Relaxed structures from a DFT study of Ti(NH)F adsorbed on N/Ti-terminated TiN(100)

They can include metastable forms and reference structures, such as a clean host or a free molecule. Learned potentials proposed many of the starting structures, and made any amorphous part.

A slab (FHN49Ti49), relaxed in rev-vdW-DF2 with the first 48 atoms held:
100
Lattice="10.7848 0 0 -4.148 9.9552 0 0 0 22.5" pbc="T T F"
N 0.01 0 6
Ti 2.084 0.415 6
N 4.158 0.83 6
Ti 6.232 1.244 6
N 8.306 1.659 6
Ti -0.405 2.074 6
N 1.669 2.489 6
Ti 3.743 2.904 6
N 5.817 3.318 6
Ti 7.891 3.733 6
N -0.82 4.148 6
Ti 1.254 4.563 6
N 3.328 4.978 6
Ti 5.402 5.392 6
N 7.476 5.807 6
Ti -1.234 6.222 6
N 0.84 6.637 6
Ti 2.914 7.052 6
N 4.988 7.466 6
Ti 7.062 7.881 6
N -1.649 8.296 6
Ti 0.425 8.711 6
N 2.499 9.126 6
Ti 4.573 9.54 6
Ti 0.01 0 8.115
N 2.084 0.415 8.115
Ti 4.158 0.83 8.115
N 6.232 1.244 8.115
Ti 8.306 1.659 8.115
N -0.405 2.074 8.115
Ti 1.669 2.489 8.115
N 3.743 2.904 8.115
Ti 5.817 3.318 8.115
N 7.891 3.733 8.115
Ti -0.82 4.148 8.115
N 1.254 4.563 8.115
Ti 3.328 4.978 8.115
N 5.402 5.392 8.115
Ti 7.476 5.807 8.115
N -1.234 6.222 8.115
Ti 0.84 6.637 8.115
N 2.914 7.052 8.115
Ti 4.988 7.466 8.115
N 7.062 7.881 8.115
Ti -1.649 8.296 8.115
N 0.425 8.711 8.115
Ti 2.499 9.126 8.115
N 4.573 9.54 8.115
N 0.007 0 10.245
Ti 2.072 0.41 10.219
N 4.159 0.833 10.239
Ti 6.261 1.235 10.219
Ti -0.428 2.057 10.219
N 1.668 2.49 10.238
Ti 3.75 2.905 10.209
N 5.819 3.318 10.241
Ti 7.896 3.698 10.229
N -0.82 4.148 10.24
Ti 1.255 4.565 10.212
N 3.329 4.979 10.238
Ti 5.401 5.409 10.224
N 7.478 5.803 10.243
Ti -1.239 6.226 10.21
N 0.84 6.637 10.239
Ti 2.928 7.067 10.229
Ti 7.038 7.895 10.229
N -1.653 8.293 10.239
Ti 0.431 8.713 10.221
N 2.498 9.127 10.246
N 8.305 1.658 10.274
N 4.988 7.471 10.26
Ti 4.57 9.555 10.304
Ti 4.139 0.843 12.227
Ti 1.682 2.513 12.224
Ti 5.798 3.323 12.231
Ti -0.805 4.152 12.231
Ti 3.315 4.973 12.23
Ti 7.496 5.801 12.23
Ti 0.832 6.62 12.23
Ti -1.64 8.283 12.232
Ti 0.107 0.027 12.286
N 6.195 1.252 12.33
N -0.375 2.1 12.331
Ti 5.009 7.364 12.334
Ti 2.395 9.11 12.286
N 2.094 0.422 12.392
N 3.742 2.905 12.376
N 7.892 3.748 12.403
N 1.254 4.564 12.381
N 5.404 5.373 12.383
N -1.234 6.221 12.378
N 2.896 7.037 12.361
N 7.079 7.874 12.362
N 0.409 8.708 12.394
N 4.571 9.543 12.365
Ti 8.287 1.742 12.478
Ti 4.569 9.526 14.246
N 8.366 1.362 14.513
F 4.946 7.641 14.514
H 8.222 2.166 15.128

A slab (FHN49Ti49), relaxed in rev-vdW-DF2 with the first 48 atoms held:
100
Lattice="10.7848 0 0 -4.148 9.9552 0 0 0 22.5" pbc="T T F"
N 0.01 0 6
Ti 2.084 0.415 6
N 4.158 0.83 6
Ti 6.232 1.244 6
N 8.306 1.659 6
Ti -0.405 2.074 6
N 1.669 2.489 6
Ti 3.743 2.904 6
N 5.817 3.318 6
Ti 7.891 3.733 6
N -0.82 4.148 6
Ti 1.254 4.563 6
N 3.328 4.978 6
Ti 5.402 5.392 6
N 7.476 5.807 6
Ti -1.234 6.222 6
N 0.84 6.637 6
Ti 2.914 7.052 6
N 4.988 7.466 6
Ti 7.062 7.881 6
N -1.649 8.296 6
Ti 0.425 8.711 6
N 2.499 9.126 6
Ti 4.573 9.54 6
Ti 0.01 0 8.115
N 2.084 0.415 8.115
Ti 4.158 0.83 8.115
N 6.232 1.244 8.115
Ti 8.306 1.659 8.115
N -0.405 2.074 8.115
Ti 1.669 2.489 8.115
N 3.743 2.904 8.115
Ti 5.817 3.318 8.115
N 7.891 3.733 8.115
Ti -0.82 4.148 8.115
N 1.254 4.563 8.115
Ti 3.328 4.978 8.115
N 5.402 5.392 8.115
Ti 7.476 5.807 8.115
N -1.234 6.222 8.115
Ti 0.84 6.637 8.115
N 2.914 7.052 8.115
Ti 4.988 7.466 8.115
N 7.062 7.881 8.115
Ti -1.649 8.296 8.115
N 0.425 8.711 8.115
Ti 2.499 9.126 8.115
N 4.573 9.54 8.115
N 0.011 0 10.246
Ti 2.065 0.439 10.219
N 4.157 0.831 10.241
Ti 6.248 1.249 10.224
Ti 3.709 2.894 10.229
N 5.813 3.318 10.243
Ti 7.913 3.718 10.229
N -0.818 4.146 10.245
Ti 1.247 4.535 10.218
N 3.329 4.977 10.241
Ti 5.408 5.391 10.21
N 7.476 5.803 10.239
Ti -1.235 6.208 10.219
N 0.842 6.636 10.238
Ti 2.916 7.054 10.212
N 4.988 7.467 10.239
Ti 7.06 7.888 10.221
N -1.647 8.299 10.239
Ti 0.424 8.719 10.209
N 2.501 9.127 10.238
Ti 4.581 9.559 10.229
N 8.31 1.661 10.261
Ti -0.39 2.078 10.304
N 1.669 2.488 10.274
Ti 4.171 0.814 12.231
Ti 5.804 3.334 12.23
Ti 3.326 4.993 12.231
Ti 7.461 5.811 12.232
Ti 0.857 6.658 12.225
Ti 4.975 7.453 12.231
Ti -1.629 8.284 12.227
Ti 2.5 9.112 12.231
N 2.106 0.385 12.33
Ti 8.204 1.641 12.336
Ti -0.831 4.25 12.286
N 1.266 4.601 12.331
Ti 6.671 9.854 12.286
N 6.214 1.239 12.383
N -0.402 2.074 12.365
N 3.756 2.909 12.404
N 7.878 3.747 12.361
N 5.402 5.393 12.378
N -1.231 6.235 12.392
N 2.915 7.052 12.381
N 7.065 7.867 12.394
N 0.426 8.71 12.377
N 4.567 9.519 12.363
Ti 1.752 2.502 12.477
Ti -0.417 2.074 14.245
F 8.483 1.694 14.516
N 1.375 2.428 14.511
H 2.176 2.583 15.128

A slab (FHN49Ti49, net moment 0.8 μB), relaxed in rev-vdW-DF2 with the first 48 atoms held:
100
Lattice="10.7848 0 0 -4.148 9.9552 0 0 0 22.5" pbc="T T F"
N 0.01 0 6
Ti 2.084 0.415 6
N 4.158 0.83 6
Ti 6.232 1.244 6
N 8.306 1.659 6
Ti -0.405 2.074 6
N 1.669 2.489 6
Ti 3.743 2.904 6
N 5.817 3.318 6
Ti 7.891 3.733 6
N -0.82 4.148 6
Ti 1.254 4.563 6
N 3.328 4.978 6
Ti 5.402 5.392 6
N 7.476 5.807 6
Ti -1.234 6.222 6
N 0.84 6.637 6
Ti 2.914 7.052 6
N 4.988 7.466 6
Ti 7.062 7.881 6
N -1.649 8.296 6
Ti 0.425 8.711 6
N 2.499 9.126 6
Ti 4.573 9.54 6
Ti 0.01 0 8.115
N 2.084 0.415 8.115
Ti 4.158 0.83 8.115
N 6.232 1.244 8.115
Ti 8.306 1.659 8.115
N -0.405 2.074 8.115
Ti 1.669 2.489 8.115
N 3.743 2.904 8.115
Ti 5.817 3.318 8.115
N 7.891 3.733 8.115
Ti -0.82 4.148 8.115
N 1.254 4.563 8.115
Ti 3.328 4.978 8.115
N 5.402 5.392 8.115
Ti 7.476 5.807 8.115
N -1.234 6.222 8.115
Ti 0.84 6.637 8.115
N 2.914 7.052 8.115
Ti 4.988 7.466 8.115
N 7.062 7.881 8.115
Ti -1.649 8.296 8.115
N 0.425 8.711 8.115
Ti 2.499 9.126 8.115
N 4.573 9.54 8.115
N 0.012 0.002 10.237
Ti 2.096 0.391 10.223
Ti 6.232 1.242 10.22
N 8.309 1.661 10.236
Ti -0.404 2.067 10.209
N 1.668 2.493 10.243
Ti 3.747 2.902 10.213
N 5.817 3.319 10.235
Ti 7.889 3.729 10.211
N -0.82 4.151 10.243
Ti 1.252 4.602 10.232
N 3.327 4.979 10.238
Ti 5.393 5.387 10.207
N 7.478 5.807 10.24
Ti -1.213 6.25 10.23
Ti 2.884 7.054 10.212
N 4.988 7.466 10.24
Ti 7.086 7.893 10.226
N -1.65 8.296 10.248
Ti 4.57 9.546 10.216
N 4.159 0.821 10.256
N 0.841 6.636 10.261
N 2.494 9.124 10.259
Ti 0.411 8.681 10.352
Ti -0.006 0.017 12.229
Ti 8.308 1.676 12.23
Ti 1.656 2.496 12.227
Ti 5.83 3.326 12.228
Ti -0.833 4.144 12.231
Ti 3.35 4.971 12.228
Ti 7.463 5.787 12.225
Ti 5 7.458 12.223
Ti 4.163 0.912 12.263
N -1.265 6.195 12.343
N 2.949 7.053 12.324
Ti -1.754 8.283 12.32
Ti 2.578 9.154 12.271
N 2.076 0.433 12.359
N 6.244 1.262 12.372
N -0.405 2.078 12.378
N 3.748 2.907 12.386
N 7.892 3.736 12.382
N 1.262 4.535 12.387
N 5.403 5.393 12.377
Ti 0.885 6.562 12.426
N 7.029 7.875 12.366
N 4.575 9.546 12.386
N 0.419 8.712 12.468
Ti 0.149 8.426 14.363
N 0.919 6.794 14.499
F -1.727 8.473 14.565
H 0.919 5.984 15.126
